Relaxed surfaces of Sr2GaTaO6 (I4/m)

Miller indices refer to the conventional cell with roughly a = 5.6 Å, c = 7.9 Å. A slab's termination, or an adsorbate's site, needn't be the most stable one. Unless it was free, the lattice is the bulk crystal's, which may come from another functional.

A (121) slab (5 Ga, 30 O, 10 Sr and 5 Ta atoms), relaxed in r2SCAN with the first 20 atoms held:
50
Lattice="5.5833 0 0 2.7261 9.252 0 0 0 27.4629" pbc="T T F"
O 5.43 0.695 11.523
Sr 2.792 0.836 11.457
O 6.945 5.463 11.457
O 4.155 5.554 11.655
Ga 2.77 4.198 12.05
O 1.385 2.842 12.446
O 4.178 2.934 12.644
Sr 2.748 7.561 12.644
O 5.693 7.701 12.578
Ta 5.583 1.671 13.237
O 1.405 0.409 13.83
Sr 5.561 5.034 13.83
O 2.616 4.894 13.896
O 4.198 0.501 14.028
Ga 5.54 8.397 14.424
O 4.155 7.041 14.819
Sr 2.792 2.507 15.017
O 5.737 2.648 14.951
O 6.948 7.132 15.017
Ta 2.77 5.87 15.61
O 2.601 1.178 6.609
O 2.262 3.683 8.029
Ta 2.743 1.871 8.222
O 4.368 1.27 9.036
O 5.353 5.606 9.216
Sr 2.794 5.756 9.163
O 1.392 1.151 9.318
Ga 8.278 9.217 9.78
O 6.953 7.871 10.009
Sr 5.65 3.323 10.134
O 3.005 3.396 10.25
O 4.034 7.906 10.268
Ta 5.531 6.703 10.721
Sr 0.043 0.034 16.114
O 4.131 4.57 16.208
O 5.36 9.066 16.327
O 6.957 4.737 16.381
Ga 5.6 3.376 16.812
O 4.282 1.873 17.269
Sr 5.566 6.646 17.322
O 1.493 2.138 17.351
O 2.956 6.751 17.453
Ta 2.786 0.813 18.085
Sr 2.851 4.124 18.438
O 5.453 4.127 18.604
O 6.729 8.608 18.661
O 3.9 9.116 18.795
Ga 2.723 7.709 19.091
Sr 5.544 1.941 19.55
O 2.995 1.94 19.636

A (211) slab (5 Ga, 30 O, 10 Sr and 5 Ta atoms), relaxed in r2SCAN with the first 20 atoms held:
50
Lattice="5.5833 0 0 -2.7261 9.252 0 0 0 27.1339" pbc="T T F"
Ga 0 0 11.655
O 1.408 1.265 12.249
Sr 2.835 5.889 12.249
O -0.11 6.03 12.315
O 4.199 1.171 12.446
Ta 2.814 2.527 12.842
O 1.428 3.883 13.238
O 4.219 3.789 13.435
O 3.011 8.276 13.369
Sr 0.066 8.416 13.435
Ga 0.044 5.054 14.028
Sr 0.022 1.691 14.622
O 1.452 6.318 14.622
O 2.66 1.831 14.688
O -1.341 6.224 14.819
Ta 2.857 7.581 15.215
O 1.472 8.937 15.611
O 0.197 4.078 15.742
Sr 2.835 4.218 15.808
O -1.321 8.843 15.808
O 0.053 0.548 7.167
Ta -0.04 2 8.244
O 4.078 3.145 8.267
O 1.532 2.906 8.632
O 0.234 7.724 8.721
Sr 2.784 7.742 8.668
Ga 2.842 4.168 9.368
O -1.459 5.554 9.76
O -0.228 1.074 9.866
O 1.433 5.384 9.929
Sr 2.772 0.775 10.018
Ta 0.034 6.749 10.323
O -1.39 8.13 10.795
O 3.019 3.206 10.955
O 1.446 8.011 11.039
Sr 0.017 3.51 11.247
Ga 2.821 0.826 16.479
O 4.138 2.269 16.904
O 2.638 6.81 16.996
O 1.39 2.031 17.089
Sr 0.053 6.867 17.113
Ta 0.049 3.331 17.685
O -1.23 4.81 18.065
O 0.244 9.241 18.174
O 1.602 4.482 18.309
Sr 2.86 9.139 18.367
Ga 2.879 5.807 18.66
Sr 2.866 2.26 19.163
O -0.19 2.328 19.28
O 3.052 7.191 19.694
